Relaxed structures: amorphous Si79Al13Y8 oxide

A learned potential made each cell by melting and quenching, and DFT then relaxed it at 0 K.

A cell of the glass, with its volume free (Al5O66Si27Y3), relaxed in r2SCAN+rVV10:
101
Lattice="11.1636 0 0 0 11.1636 0 0 0 11.1636" pbc="T T T"
O 4.661 4.48 0.256
O 5.762 9.159 0.263
Si 7.049 10.169 0.3
O 8.423 9.309 0.351
Si 9.719 8.305 0.466
O 7.321 4.807 0.649
O 3.942 7.068 0.569
Si 2.866 1.059 1.021
O 9.209 2.437 0.963
O 4.494 1.341 1.07
O 2.213 5.012 1.125
Si 3.744 5.568 1.109
O 9.131 6.85 1.102
Si 7.712 6.216 1.239
O 6.916 0.214 1.392
Si 6.035 1.58 1.371
O 10.842 8.933 1.412
O 2.133 2.397 1.537
Al 5.088 8.022 1.468
O 6.553 7.07 1.741
Si 1.639 3.816 2.072
O 0.019 3.853 2.114
O 2.666 11.038 2.066
Si 9.896 2.909 2.34
O 6.402 2.5 2.649
O 4.329 5.526 2.604
Si 10.843 8.984 3.036
O 8.722 3.784 3.089
O 4.873 8.554 3.111
O 10.271 1.643 3.323
O 9.334 9.504 3.347
O 11.009 7.458 3.549
O 2.256 4.013 3.568
O 0.763 9.911 3.701
Al 2.187 10.858 3.723
Si 7.4 3.161 3.788
Al 3.312 5.4 3.976
O 7.298 8.119 4.239
O 1.55 1.23 4.404
Si 5.684 8.082 4.408
O 6.683 4.38 4.544
O 2.213 6.599 4.467
Si 8.25 9.401 4.508
O 7.307 10.732 4.473
Si 11.146 1.584 4.686
Si 0.677 6.887 4.813
O 7.874 2.071 4.877
O 5.28 6.576 4.875
O 3.366 10.492 4.951
O 0.207 3.103 5.225
O 4.133 4.443 5.292
O 10.97 5.618 5.303
Si 7.18 0.771 5.546
Si 5.6 5.114 5.468
Y 2.498 2.943 5.636
O 5.375 8.971 5.744
O 5.649 1.219 5.831
O 8.97 9.295 5.946
O 10.579 0.772 5.964
O 0.672 7.973 5.997
Si 4.015 9.74 6.171
Si 11.03 4.338 6.27
O 1.225 10.346 6.917
O 7.806 0.265 6.958
O 9.688 3.951 7.007
O 6.115 5.163 7.012
O 3.109 8.632 6.954
O 3.459 1.855 7.106
O 1.325 4.34 7.06
Si 1.481 8.769 7.11
Si 4.855 1.154 7.273
Si 0.037 0.169 7.369
Si 8.606 10.022 7.357
O 4.609 10.652 7.471
O 10.038 6.595 8.107
O 9.985 10.509 8.067
O 7.654 9.086 8.223
O 0.761 1.23 8.336
O 5.775 1.727 8.444
O 3.76 5.122 8.373
Y 8.632 5.092 8.372
Si 5.287 5.504 8.434
O 1.004 8.298 8.551
Al 2.068 4.708 8.689
O 5.664 6.985 8.886
Y 5.71 9.086 8.92
Si 0.05 7.081 9.091
O 6.316 4.525 9.395
O 1.073 5.897 9.45
Al 7.028 1.404 9.55
O 2.134 3.196 9.5
O 8.656 1.861 9.578
Si 1.338 1.853 9.75
O 6.799 10.908 10.033
O 9.454 4.252 10.118
O 10.389 7.836 10.29
Si 9.639 2.715 10.546
O 11.143 2.131 10.581
O 2.302 0.838 10.656
Si 6.121 4.093 10.945
O 6.444 2.461 11.107

A cell of the glass, with its volume free (Al4O65Si28Y2), relaxed in r2SCAN+rVV10:
99
Lattice="11.5835 0 0 0 11.5835 0 0 0 11.5835" pbc="T T T"
Si 2.527 3.917 0.068
O 0.639 8.142 0.216
Si 10.902 7.208 0.359
O 3.846 7.722 0.357
O 4.231 0.342 0.469
O 8.945 0.201 0.694
Si 5.424 3.806 0.761
O 11.336 5.749 0.821
O 3.836 3.562 0.94
O 1.252 3.674 1.05
Y 4.221 9.632 1.1
O 6.065 2.37 1.153
Si 8.402 8.406 1.296
Si 5.273 1.005 1.523
O 9.925 7.871 1.478
O 5.905 5.041 1.656
O 6.436 11.441 1.666
O 7.313 7.322 1.769
Si 0.514 4.842 1.89
Si 8.054 11.338 1.932
O 8.261 9.751 2.162
O 8.469 5.04 2.253
Si 7.049 5.87 2.417
O 1.607 5.675 2.719
O 4.456 1.161 2.902
O 10.966 4.279 2.913
O 4.922 8.76 2.895
O 3.1 10.43 3.15
O 8.487 0.667 3.195
Si 9.465 4.552 3.411
O 1.855 1.179 3.488
Si 3.276 0.407 3.728
O 2.584 7.851 3.72
Si 3.722 8.998 3.914
O 6.696 5.97 3.966
O 10.881 1.475 4.087
O 8.915 3.192 4.084
Si 1.719 6.569 4.065
Si 9.279 1.608 4.229
O 9.472 5.843 4.532
O 0.212 7.063 4.502
Si 0.818 1.678 4.628
O 1.156 3.192 5.059
O 3.677 0.391 5.26
O 2.236 5.601 5.269
Al 7.697 6.288 5.288
Si 10.757 6.372 5.521
O 3.91 9.219 5.468
O 8.732 1.134 5.684
O 0.977 0.733 5.92
O 7.712 7.837 6.032
Si 1.367 4.462 6.059
O 11.427 5.092 6.221
Al 3.92 10.673 6.378
O 8.026 5.138 6.481
O 10.193 7.421 6.606
Si 8.415 1.672 7.146
Si 8.819 8.118 7.139
O 5.478 10.82 7.108
O 7.292 2.798 7.304
Si 1.376 0.286 7.392
O 9.014 9.738 7.37
O 1.985 4.071 7.47
O 2.628 10.866 7.586
Si 7.63 4.336 7.77
O 9.782 2.063 7.892
O 11.561 11.243 7.949
O 7.696 0.407 8.014
O 1.754 1.466 8.446
O 6.315 4.978 8.426
Si 6.014 11.329 8.479
Si 8.376 10.543 8.588
O 8.436 7.679 8.66
Al 1.48 3.161 8.85
O 8.86 4.3 8.843
Si 9.947 3.129 9.174
O 6.943 10.171 9.244
O 11.456 3.604 9.262
O 5.058 0.588 9.388
Si 11.25 10.796 9.442
O 0.267 9.334 9.618
O 9.561 10.916 9.644
O 4.708 6.401 9.848
O 2.34 7.676 9.816
Si 6.02 5.478 9.92
Y 3.057 0.554 10.185
Si 8.474 7.341 10.235
O 2.443 2.91 10.368
O 9.469 2.304 10.471
O 7.324 6.243 10.523
O 11.561 0.261 10.637
O 10.012 6.96 10.596
Si 1.492 8.83 10.582
Si 3.399 6.807 10.718
O 5.754 4.151 10.808
Al 9.9 0.766 11.027
O 2.45 10.085 10.997
O 2.603 5.44 11.132
O 8.156 8.601 11.258

A cell of the glass, with its volume free (Al5O66Si27Y3), relaxed in r2SCAN+rVV10:
101
Lattice="11.2934 0 0 0 11.2934 0 0 0 11.2934" pbc="T T T"
O 4.531 2.682 0.073
Si 4.859 1.083 0.183
O 1.755 6.806 0.256
O 10.573 9.216 0.276
Al 3.523 9.624 0.347
O 10.455 6.402 0.605
Si 0.58 10.3 0.63
O 8.52 4.413 0.722
Si 3.057 5.96 0.687
O 1.918 9.496 0.964
Y 10.289 1.803 1.338
O 4.25 6.791 1.333
O 6.848 7.683 1.426
Al 9.752 5.183 1.635
Y 8.896 8.083 1.605
O 2.642 4.756 1.689
O 4.688 9.261 1.704
O 11.287 11.251 1.754
O 4.855 0.76 1.897
Si 5.359 7.753 2.022
O 10.806 3.969 2.247
O 6.554 2.629 2.849
O 9.272 6.357 2.877
Si 5.122 1.921 3.011
O 3.965 2.969 3.135
Al 4.862 10.458 3.055
Si 2.946 4.228 3.187
O 6.483 9.847 3.376
O 5.3 7.352 3.613
O 9.136 9.453 3.633
O 10.897 2.029 3.734
O 1.641 3.596 3.838
Si 0.039 3.664 3.762
O 3.368 10.056 3.804
O 8.514 3.969 3.982
Si 6.999 3.592 4.121
O 6.081 4.895 4.108
O 3.543 5.423 4.07
O 0.663 9.276 4.075
O 5.226 0.815 4.254
Al 9.278 5.477 4.437
Si 7.681 9.934 4.407
Si 4.994 6.028 4.52
Si 10.486 9.548 4.69
Si 2.036 10.058 4.654
O 1.566 0.333 4.773
O 10.833 4.785 4.771
O 7.739 0.207 4.864
Si 0.114 1.03 4.935
O 10.387 11.086 5.175
Si 6.445 1.022 5.4
O 6.685 2.619 5.427
O 8.481 6.429 5.604
O 7.583 8.957 5.694
O 10.122 8.509 5.877
O 0.109 2.101 6.126
O 4.998 6.22 6.101
O 2.306 9.331 6.084
Si 8.658 7.853 6.266
O 5.914 0.344 6.731
O 2.522 2.325 7.224
Si 0.963 1.986 7.488
O 2.24 6.95 7.514
Si 2.516 8.527 7.467
O 4.165 8.461 7.831
O 0.8 0.413 7.904
Y 4.095 6.039 7.943
O 8.485 7.69 7.864
Si 5.995 0.329 8.353
Al 3.575 2.443 8.586
O 0.223 2.914 8.576
O 1.798 9.405 8.627
O 7.476 0.808 8.802
O 4.653 3.896 8.829
O 4.756 1.205 8.865
O 10.477 9.8 8.926
O 5.91 10.105 8.914
Si 0.672 10.526 8.955
O 6.175 7.482 9.139
Si 5.097 8.761 9.141
Si 7.797 7.224 9.238
O 8.063 5.696 9.669
O 11.167 7.419 9.7
O 2.461 2.894 9.848
O 7.726 3.029 9.966
Si 0.91 3.305 10.01
Si 10.206 8.672 10.039
O 0.659 4.923 10.139
Si 7.742 1.425 10.295
O 8.634 8.197 10.318
O 4.175 8.584 10.413
Si 4.702 4.049 10.479
O 0.828 11.032 10.477
O 3.63 5.28 10.616
Si 7.64 4.465 10.682
Si 0.379 6.339 10.809
O 6.071 4.732 10.999
O 6.415 0.928 11.139
O 3.835 11.246 11.081
O 8.975 0.964 11.166
O 0.243 2.604 11.252

A cell of the glass, with its volume free (Al5O66Si27Y3), relaxed in r2SCAN+rVV10:
101
Lattice="11.1505 0 0 0 11.1505 0 0 0 11.1505" pbc="T T T"
Si 8.06 0.646 0.096
Si 5.392 0.91 0.091
O 5.07 6.457 0.065
O 0.526 8.411 0.067
O 1.023 4.547 0.424
O 7.34 7.892 0.388
Si 10.815 1.315 0.472
O 10.191 6.396 0.536
O 0.056 10.893 0.542
O 5.504 10.583 0.742
O 2.655 6.692 0.957
O 2.375 9.822 0.951
Si 6.085 7.181 1.098
O 5.196 1.977 1.389
Si 1.995 5.234 1.512
O 7.775 1.018 1.642
O 2.532 1.185 1.77
O 10.791 2.031 1.931
O 5.196 8.275 1.906
Al 3.573 2.56 2.017
O 3.136 4.265 2.068
O 6.674 6.098 2.093
Al 10.316 6.094 2.244
Si 5.375 9.854 2.203
Si 2.576 10.823 2.287
Y 1.396 8.186 2.378
Al 6.685 1.998 2.569
O 0.935 5.839 2.586
O 9.016 5.168 2.889
O 4.053 10.476 2.873
O 6.681 3.688 2.973
Si 7.438 5.099 3.092
O 10.508 7.706 3.089
O 6.568 10.097 3.247
O 1.541 10.091 3.264
Si 10.887 1.652 3.493
O 10.223 0.176 3.639
O 3.867 2.48 3.788
O 1.251 1.833 4.081
O 6.523 1.381 4.168
O 9.98 2.607 4.463
O 8.445 7.662 4.518
O 6.875 5.559 4.605
Si 6.683 11 4.623
Si 10.051 7.824 4.678
Si 2.684 1.971 4.831
O 5.873 7.932 4.921
Y 4.764 4.255 4.98
Si 9.762 10.752 5.093
O 8.15 10.691 5.248
O 4.001 6.194 5.32
Si 7.179 7.06 5.251
O 10.373 9.283 5.281
O 3.544 8.983 5.41
O 3.081 0.545 5.463
O 10.753 6.732 5.582
Si 4.464 7.684 5.731
O 5.533 10.682 5.717
O 2.739 3.273 5.823
Si 10.088 2.233 6.062
Si 3.955 10.46 6.084
O 10.428 0.639 6.173
O 8.774 4.808 6.406
O 8.579 2.284 6.723
O 0.063 3.209 6.71
O 6.192 3.921 6.876
O 7.391 7.068 6.865
Si 7.896 3.69 7.071
Y 10.606 5.442 7.204
O 1.754 5.405 7.287
O 4.914 7.777 7.325
Al 1.764 3.537 7.402
O 3.743 10.358 7.658
O 2.159 7.957 7.922
Si 6.3 7.366 8.039
O 2.942 2.463 8.184
Si 1.873 6.509 8.478
Si 6.155 4.351 8.559
O 7.719 3.909 8.707
Al 2.911 9.31 8.745
O 5.993 5.93 8.759
O 0.868 3.923 8.986
O 6.896 8.474 9.053
O 0.286 6.624 9.191
O 5.126 3.458 9.346
Si 3.803 2.513 9.497
O 1.622 10.231 9.524
O 2.919 5.997 9.625
O 9.37 8.081 9.828
O 3.662 8.453 10.139
O 4.223 1.086 10.159
Si 7.937 8.719 10.29
Si 1.356 3.468 10.418
O 6.765 1.235 10.451
Si 10.652 7.329 10.483
O 0.741 2.024 10.711
O 2.967 3.243 10.691
Si 3.615 6.98 10.731
O 9.409 1.418 10.841
O 8.188 10.234 10.775
Si 1.159 9.943 10.987

A cell of the glass, with its volume free (Al3O65Si28Y3), relaxed in r2SCAN+rVV10:
99
Lattice="11.1697 0 0 0 11.1697 0 0 0 11.1697" pbc="T T T"
O 2.663 4.769 0.144
O 7.812 8.38 0.085
O 3.638 9.907 0.16
O 1.13 10.765 0.425
O 1.608 8.113 0.542
O 3.168 2.255 0.749
O 7.395 1.318 0.839
O 0.274 5.634 0.795
O 10.484 1.37 1.04
O 8.163 4.231 0.999
O 5.381 8.124 1.073
Si 1.663 5.099 1.436
Si 4.598 9.494 1.411
Si 0.372 0.356 1.636
O 5.637 10.689 1.677
Si 7.035 0.281 1.968
O 1.305 3.598 2.08
Si 2.364 2.366 2.175
O 8.223 10.369 2.235
O 1.569 1.012 2.515
Si 7.664 4.541 2.555
O 10.868 10.418 2.639
O 2.359 5.831 2.657
O 7.88 6.146 2.726
O 3.643 9.283 2.696
O 6.184 4.011 2.772
O 9.467 8.254 3.135
Si 9.457 9.846 3.088
O 3.391 2.732 3.351
O 6.86 0.936 3.487
O 8.682 3.813 3.593
Si 8.414 7.221 3.801
Y 5.344 2.615 4.077
Si 3.566 9.004 4.27
O 7.159 8.095 4.35
Y 2.267 4.624 4.454
O 4.585 7.834 4.723
O 2.092 8.521 4.75
O 9.156 10.444 4.698
Al 7.791 0.57 4.948
O 1.109 2.935 5.077
O 9.123 6.551 5.067
O 3.938 10.395 5.063
Si 8.568 3.393 5.164
O 0.532 5.723 5.17
O 8.855 1.843 5.324
O 4.457 4.201 5.459
Si 6.023 7.712 5.451
O 6.964 3.664 5.604
O 0.215 0.46 5.702
Si 10.259 5.688 5.822
O 6.227 6.18 5.923
Si 10.313 10.496 5.986
O 6.477 0.713 6.08
Si 1.125 1.765 6.114
O 9.567 4.238 6.072
O 11.05 9.057 6.079
Si 5.79 4.673 6.237
Si 1.461 8.668 6.234
O 2.674 1.206 6.286
Si 3.342 10.929 6.492
O 6.136 8.686 6.703
O 2.247 9.86 6.992
O 1.715 7.35 7.155
O 9.345 10.73 7.239
O 10.466 6.249 7.363
Si 5.972 0.566 7.598
O 0.612 2.198 7.613
O 4.517 11.051 7.608
O 5.7 4.471 7.841
O 1.481 4.706 7.831
Si 0.835 6.185 7.816
Al 6.715 8.794 8.296
O 5.949 1.935 8.428
O 7.027 10.687 8.388
Si 1.025 3.337 8.665
O 8.329 8.254 8.668
Si 8.675 11.168 8.653
O 8.775 1.521 8.985
Si 5.879 3.418 9.055
O 2.319 2.837 9.489
O 0.714 6.495 9.485
O 5.735 8.251 9.607
O 1.497 9.145 9.594
O 11.006 3.741 9.711
O 7.262 3.791 9.852
O 9.155 10.313 9.942
O 4.717 3.536 10.149
Si 8.909 8.695 10.101
O 9.075 5.659 10.231
Al 10.743 5.313 10.439
Si 0.714 7.912 10.358
O 10.321 8.109 10.601
Si 3.223 3.363 10.729
Si 7.721 5.06 10.794
Y 9.013 2.226 10.995
O 6.52 6.093 11.01
Si 6.331 7.719 11.001
Si 2.088 9.599 11.096

A cell of the glass, with its volume free (Al5O66Si27Y3), relaxed in r2SCAN+rVV10:
101
Lattice="11.3488 0 0 0 11.3488 0 0 0 11.3488" pbc="T T T"
O 5.891 4.243 0.226
O 9.246 6.307 0.202
Y 1.36 9.604 0.459
Si 5.578 7.854 0.801
Al 9.406 4.761 0.944
O 9.089 9.668 1.045
O 6.56 6.603 1.06
O 4.199 0.975 1.32
O 11.317 5.208 1.334
Si 6.492 5.039 1.498
O 4.154 7.464 1.48
O 6.193 9.123 1.529
O 11.197 7.988 1.71
O 7.983 4.461 1.819
Al 7.623 9.784 2.09
Si 0.315 6.534 2.265
O 1.919 6.476 2.295
O 1.819 1.201 2.405
O 11.222 10.779 2.372
O 2.23 9.096 2.501
Si 3.017 7.673 2.551
Al 10.299 9.261 2.559
Si 3.433 1.446 2.655
O 5.475 4.928 2.751
O 7.34 11.296 2.824
O 3.656 3.014 2.966
Si 0.69 0.455 3.349
O 8.647 8.905 3.323
O 10.847 6.269 3.625
Si 4.598 4.05 3.796
O 3.935 0.509 3.869
O 11.128 1.695 3.888
O 3.382 7.592 4.114
Si 7.485 0.337 4.359
O 7.914 1.876 4.495
O 10.759 9.053 4.461
O 5.651 3.152 4.625
O 1.359 11.064 4.586
O 3.761 4.945 4.822
O 0.087 4.091 4.851
Y 1.753 9.095 4.87
Si 9.192 9.308 4.855
O 8.738 10.85 5.011
Si 11.272 5.665 5.092
O 6.103 0.046 5.213
Si 0.285 2.538 5.192
O 8.047 4.341 5.226
Si 4.491 0.144 5.328
Si 7.102 3.019 5.274
Al 3.062 6.388 5.381
O 1.872 2.35 5.481
O 1.277 6.47 5.49
O 3.829 10.011 5.782
O 8.566 8.513 6.103
O 10.054 5.825 6.152
O 5.958 8.699 6.362
O 3.966 1.147 6.48
O 10.817 2.045 6.505
Si 8.692 5.033 6.545
O 3.459 7.574 6.623
O 6.852 2.568 6.809
Si 4.414 8.845 6.84
Si 2.522 1.787 6.878
O 7.543 6.033 7.106
Si 7.357 9 7.107
O 1.477 0.595 7.388
O 7.604 10.548 7.499
Si 11.286 1.059 7.731
O 8.87 3.909 7.73
O 10.218 11.151 7.798
O 2.576 2.961 7.955
Si 7.709 2.825 8.152
O 4.367 9.343 8.36
Si 8.713 11.255 8.434
O 7.338 8.201 8.507
Si 7.638 6.623 8.615
O 8.365 1.451 8.672
O 9.221 6.529 8.975
O 11.283 1.795 9.145
O 6.729 3.339 9.305
O 4.312 4.611 9.5
Al 3.08 3.398 9.554
O 6.652 5.886 9.622
O 8.635 10.473 9.865
Si 5.83 4.514 9.978
Si 4.184 9.273 9.978
O 0.135 5.999 10.206
O 3.769 1.999 10.275
Si 10.066 6.854 10.296
O 10.384 8.453 10.404
O 2.701 8.848 10.426
O 4.534 10.772 10.536
O 5.268 8.221 10.601
O 1.62 3.765 10.71
Si 9.706 9.875 10.886
O 10.968 10.85 11.028
Si 3.706 0.678 11.14
Y 0.381 1.561 11.099
Si 0.338 4.65 11.079
O 2.124 0.237 11.247
O 10.382 3.626 11.256
